Relaxed structures from a DFT study of TiCpNCl2 adsorbed on N/Ti-terminated TiN(100)

They can include metastable forms and reference structures, such as a clean host or a free molecule. Learned potentials proposed many of the starting structures, and made any amorphous part.

A slab (C5Cl2H5N49Ti49), relaxed in rev-vdW-DF2 with the first 48 atoms held:
110
Lattice="10.7848 0 0 -4.148 9.9552 0 0 0 25" pbc="T T F"
N 0.01 0 6
Ti 2.084 0.415 6
N 4.158 0.83 6
Ti 6.232 1.244 6
N 8.306 1.659 6
Ti -0.405 2.074 6
N 1.669 2.489 6
Ti 3.743 2.904 6
N 5.817 3.318 6
Ti 7.891 3.733 6
N -0.82 4.148 6
Ti 1.254 4.563 6
N 3.328 4.978 6
Ti 5.402 5.392 6
N 7.476 5.807 6
Ti -1.234 6.222 6
N 0.84 6.637 6
Ti 2.914 7.052 6
N 4.988 7.466 6
Ti 7.062 7.881 6
N -1.649 8.296 6
Ti 0.425 8.711 6
N 2.499 9.126 6
Ti 4.573 9.54 6
Ti 0.01 0 8.115
N 2.084 0.415 8.115
Ti 4.158 0.83 8.115
N 6.232 1.244 8.115
Ti 8.306 1.659 8.115
N -0.405 2.074 8.115
Ti 1.669 2.489 8.115
N 3.743 2.904 8.115
Ti 5.817 3.318 8.115
N 7.891 3.733 8.115
Ti -0.82 4.148 8.115
N 1.254 4.563 8.115
Ti 3.328 4.978 8.115
N 5.402 5.392 8.115
Ti 7.476 5.807 8.115
N -1.234 6.222 8.115
Ti 0.84 6.637 8.115
N 2.914 7.052 8.115
Ti 4.988 7.466 8.115
N 7.062 7.881 8.115
Ti -1.649 8.296 8.115
N 0.425 8.711 8.115
Ti 2.499 9.126 8.115
N 4.573 9.54 8.115
Ti 2.09 0.422 10.219
N 4.165 0.83 10.241
Ti 6.252 1.205 10.227
Ti -0.415 2.076 10.226
N 1.669 2.488 10.24
Ti 3.746 2.896 10.219
Ti 7.896 3.727 10.229
N -0.82 4.148 10.243
Ti 1.254 4.555 10.223
N 3.329 4.986 10.249
Ti 5.404 5.415 10.228
N 7.474 5.805 10.242
Ti -1.244 6.215 10.221
N 0.842 6.636 10.244
Ti 2.927 7.095 10.227
Ti 7.035 7.873 10.221
N -1.647 8.297 10.242
Ti 0.464 8.725 10.209
Ti 4.534 9.529 10.236
N -4.146 9.954 10.248
N 8.307 1.656 10.257
N 5.82 3.314 10.25
N 4.984 7.472 10.255
N 2.499 9.125 10.265
Ti 0.026 0.006 12.235
Ti 4.156 0.831 12.233
Ti 1.672 2.49 12.233
Ti 5.821 3.324 12.236
Ti -0.819 4.148 12.239
Ti 3.331 4.971 12.236
Ti 7.477 5.809 12.236
Ti 0.837 6.633 12.232
Ti -1.657 8.293 12.223
N 6.222 1.255 12.348
Ti 8.315 1.655 12.325
N 2.905 7.037 12.349
Ti 4.991 7.475 12.328
N 7.078 7.887 12.346
N 0.398 8.704 12.322
N 4.58 9.544 12.327
N 2.085 0.412 12.382
N -0.388 2.077 12.351
N 3.747 2.906 12.382
N 7.891 3.739 12.371
N 1.257 4.565 12.385
N 5.403 5.384 12.369
N -1.233 6.225 12.383
Ti 2.462 9.118 12.64
N 2.361 9.1 14.488
Cl 8.571 1.556 14.946
Cl 5.19 7.659 14.943
Ti 3.646 9.355 15.624
H 1.074 8.857 17.075
H 6.329 1.332 17.447
H 3.002 7.008 17.434
C 2.099 9.053 17.374
C 6.832 0.375 17.564
C 3.115 8.083 17.557
C 8.2 0.188 17.919
C 4.317 8.76 17.915
H 8.921 0.981 18.099
H 5.281 8.29 18.092

A slab (C5Cl2H5N49Ti49), relaxed in rev-vdW-DF2 with the first 48 atoms held:
110
Lattice="10.7848 0 0 -4.148 9.9552 0 0 0 25" pbc="T T F"
N 0.01 0 6
Ti 2.084 0.415 6
N 4.158 0.83 6
Ti 6.232 1.244 6
N 8.306 1.659 6
Ti -0.405 2.074 6
N 1.669 2.489 6
Ti 3.743 2.904 6
N 5.817 3.318 6
Ti 7.891 3.733 6
N -0.82 4.148 6
Ti 1.254 4.563 6
N 3.328 4.978 6
Ti 5.402 5.392 6
N 7.476 5.807 6
Ti -1.234 6.222 6
N 0.84 6.637 6
Ti 2.914 7.052 6
N 4.988 7.466 6
Ti 7.062 7.881 6
N -1.649 8.296 6
Ti 0.425 8.711 6
N 2.499 9.126 6
Ti 4.573 9.54 6
Ti 0.01 0 8.115
N 2.084 0.415 8.115
Ti 4.158 0.83 8.115
N 6.232 1.244 8.115
Ti 8.306 1.659 8.115
N -0.405 2.074 8.115
Ti 1.669 2.489 8.115
N 3.743 2.904 8.115
Ti 5.817 3.318 8.115
N 7.891 3.733 8.115
Ti -0.82 4.148 8.115
N 1.254 4.563 8.115
Ti 3.328 4.978 8.115
N 5.402 5.392 8.115
Ti 7.476 5.807 8.115
N -1.234 6.222 8.115
Ti 0.84 6.637 8.115
N 2.914 7.052 8.115
Ti 4.988 7.466 8.115
N 7.062 7.881 8.115
Ti -1.649 8.296 8.115
N 0.425 8.711 8.115
Ti 2.499 9.126 8.115
N 4.573 9.54 8.115
N 0.011 0.008 10.249
Ti 2.086 0.438 10.228
N 4.155 0.828 10.242
Ti 6.222 1.237 10.221
N 8.308 1.659 10.244
Ti -0.392 2.118 10.227
Ti 3.717 2.896 10.22
N 5.819 3.319 10.242
Ti 7.93 3.747 10.209
Ti 1.216 4.551 10.235
N 3.321 4.976 10.248
Ti 5.409 5.4 10.219
N 7.483 5.807 10.241
Ti -1.215 6.183 10.227
Ti 2.903 7.054 10.226
N 4.987 7.466 10.24
Ti 7.065 7.874 10.219
Ti 0.429 8.704 10.229
N 2.499 9.126 10.243
Ti 4.572 9.532 10.223
N 1.666 2.494 10.255
N -0.819 4.148 10.264
N 0.841 6.634 10.257
N -1.646 8.291 10.25
Ti 4.158 0.831 12.237
Ti 8.303 1.656 12.232
Ti 5.809 3.315 12.223
Ti 3.344 4.983 12.235
Ti 7.474 5.809 12.233
Ti 4.99 7.468 12.233
Ti -1.645 8.302 12.236
Ti 2.499 9.126 12.239
Ti -4.135 9.949 12.236
N -0.414 2.059 12.349
Ti 1.673 2.498 12.328
N 3.759 2.909 12.346
N 7.864 3.726 12.322
N 1.261 4.566 12.325
N -1.244 6.232 12.348
Ti 0.849 6.632 12.325
N 2.085 0.407 12.37
N 6.234 1.248 12.383
N 5.404 5.39 12.382
N 2.931 7.054 12.351
N 7.066 7.883 12.382
N 0.425 8.716 12.372
N 4.576 9.543 12.385
Ti -0.857 4.141 12.638
N -0.959 4.118 14.487
Cl 1.872 2.693 14.943
Cl 1.11 6.526 14.947
Ti 0.315 4.378 15.632
H 8.522 4.816 17.089
H 9.582 2.344 17.228
C -0.685 3.273 17.45
C -1.245 4.575 17.38
C -0.22 5.503 17.694
H -0.318 6.585 17.689
C 0.679 3.403 17.833
H 1.387 2.587 17.946
C 0.964 4.777 17.989
H 1.933 5.209 18.23

A slab (C5Cl2H5N49Ti49), relaxed in rev-vdW-DF2 with the first 48 atoms held:
110
Lattice="10.7848 0 0 -4.148 9.9552 0 0 0 25" pbc="T T F"
N 0.01 0 6
Ti 2.084 0.415 6
N 4.158 0.83 6
Ti 6.232 1.244 6
N 8.306 1.659 6
Ti -0.405 2.074 6
N 1.669 2.489 6
Ti 3.743 2.904 6
N 5.817 3.318 6
Ti 7.891 3.733 6
N -0.82 4.148 6
Ti 1.254 4.563 6
N 3.328 4.978 6
Ti 5.402 5.392 6
N 7.476 5.807 6
Ti -1.234 6.222 6
N 0.84 6.637 6
Ti 2.914 7.052 6
N 4.988 7.466 6
Ti 7.062 7.881 6
N -1.649 8.296 6
Ti 0.425 8.711 6
N 2.499 9.126 6
Ti 4.573 9.54 6
Ti 0.01 0 8.115
N 2.084 0.415 8.115
Ti 4.158 0.83 8.115
N 6.232 1.244 8.115
Ti 8.306 1.659 8.115
N -0.405 2.074 8.115
Ti 1.669 2.489 8.115
N 3.743 2.904 8.115
Ti 5.817 3.318 8.115
N 7.891 3.733 8.115
Ti -0.82 4.148 8.115
N 1.254 4.563 8.115
Ti 3.328 4.978 8.115
N 5.402 5.392 8.115
Ti 7.476 5.807 8.115
N -1.234 6.222 8.115
Ti 0.84 6.637 8.115
N 2.914 7.052 8.115
Ti 4.988 7.466 8.115
N 7.062 7.881 8.115
Ti -1.649 8.296 8.115
N 0.425 8.711 8.115
Ti 2.499 9.126 8.115
N 4.573 9.54 8.115
N 0.008 0.008 10.248
Ti 2.081 0.443 10.22
N 4.159 0.833 10.242
Ti 6.24 1.243 10.229
Ti -0.409 2.115 10.236
Ti 3.723 2.893 10.228
Ti 7.935 3.73 10.227
Ti 1.219 4.534 10.227
N 3.321 4.974 10.249
Ti 5.411 5.392 10.219
N 7.479 5.801 10.241
Ti -1.232 6.181 10.209
N 0.841 6.635 10.244
Ti 2.921 7.055 10.223
N 4.988 7.467 10.24
Ti 7.057 7.873 10.219
N -1.649 8.294 10.242
Ti 0.428 8.723 10.221
N 2.499 9.126 10.243
Ti 4.567 9.549 10.226
N 8.309 1.659 10.257
N 1.663 2.49 10.255
N 5.823 3.317 10.25
N -0.819 4.148 10.264
Ti 4.157 0.829 12.236
Ti 5.813 3.313 12.236
Ti 3.336 4.978 12.236
Ti 7.474 5.809 12.233
Ti 0.842 6.641 12.232
Ti 4.987 7.463 12.233
Ti -1.649 8.304 12.223
Ti 2.499 9.126 12.239
Ti -4.137 9.939 12.235
N 2.085 0.398 12.346
Ti 8.313 1.653 12.326
N -0.405 2.066 12.327
Ti 1.663 2.482 12.328
N 7.878 3.739 12.348
N 1.265 4.577 12.349
N -1.238 6.249 12.322
N 6.227 1.243 12.372
N 3.751 2.906 12.369
N 5.402 5.388 12.382
N 2.913 7.048 12.385
N 7.064 7.881 12.382
N 0.422 8.708 12.383
N 4.577 9.524 12.351
Ti -0.827 4.185 12.639
N -0.846 4.288 14.488
Cl 8.505 1.457 14.948
Cl 1.567 2.228 14.943
Ti -0.591 3.006 15.626
H -1.323 5.527 17.071
C -1.018 4.529 17.372
H 1.214 4.673 17.387
H 7.825 3.425 17.496
C 0.316 4.077 17.532
C 8.909 3.422 17.59
C 9.712 2.297 17.938
C 0.276 2.7 17.901
H 9.345 1.292 18.133
H 1.142 2.063 18.066
